Relaxed crystal structures

SrNb7Mo2NS17 (Cm), relaxed in r2SCAN:
{"group": "Cm", "cell": {"a": 17.177, "b": 9.909, "c": 7.294, "beta": 77.9}, "sites": [["Sr", "2a", 0.0325, 0, 0.458], ["Nb", "2a", 0.007, 0, -0.007], ["Nb", "2a", 0.3278, 0, 0], ["Nb", "2a", 0.6647, 0, 0.0066], ["Mo", "4b", 0.1626, 0.157, -0.0082], ["Nb", "4b", 0.5001, 0.1686, 0.0019], ["Nb", "4b", 0.8266, 0.168, 0.008], ["N", "2a", 0.0985, 0, 0.1245], ["S", "2a", 0.4227, 0, 0.219], ["S", "2a", 0.7549, 0, 0.2283], ["S", "4b", 0.2499, 0.1626, 0.2185], ["S", "4b", 0.5905, 0.1768, 0.22], ["S", "4b", 0.9249, 0.1624, 0.2198], ["S", "2a", 0.1343, 0, 0.7506], ["S", "2a", 0.462, 0, 0.7844], ["S", "2a", 0.7947, 0, 0.7877], ["S", "4b", 0.2928, 0.1684, 0.7837], ["S", "4b", 0.6299, 0.1675, 0.785], ["S", "4b", 0.9592, 0.169, 0.7844]]}

Li3Nb2V5Pd4 (Pmma), relaxed in r2SCAN:
{"group": "Pmma", "cell": {"a": 4.424, "b": 3.057, "c": 29.443}, "sites": [["Li", "2e", 0.25, 0, 0.0347], ["Pd", "2f", 0.25, 0.5, 0.9661], ["Li", "2e", 0.25, 0, 0.8989], ["Pd", "2f", 0.25, 0.5, 0.1039], ["Li", "2e", 0.25, 0, 0.1719], ["Pd", "2f", 0.25, 0.5, 0.8269], ["Nb", "2e", 0.25, 0, 0.7524], ["Pd", "2f", 0.25, 0.5, 0.2487], ["Nb", "2e", 0.25, 0, 0.3261], ["V", "2f", 0.25, 0.5, 0.6753], ["V", "2e", 0.25, 0, 0.6035], ["V", "2f", 0.25, 0.5, 0.4001], ["V", "2e", 0.25, 0, 0.4656], ["V", "2f", 0.25, 0.5, 0.5341]]}
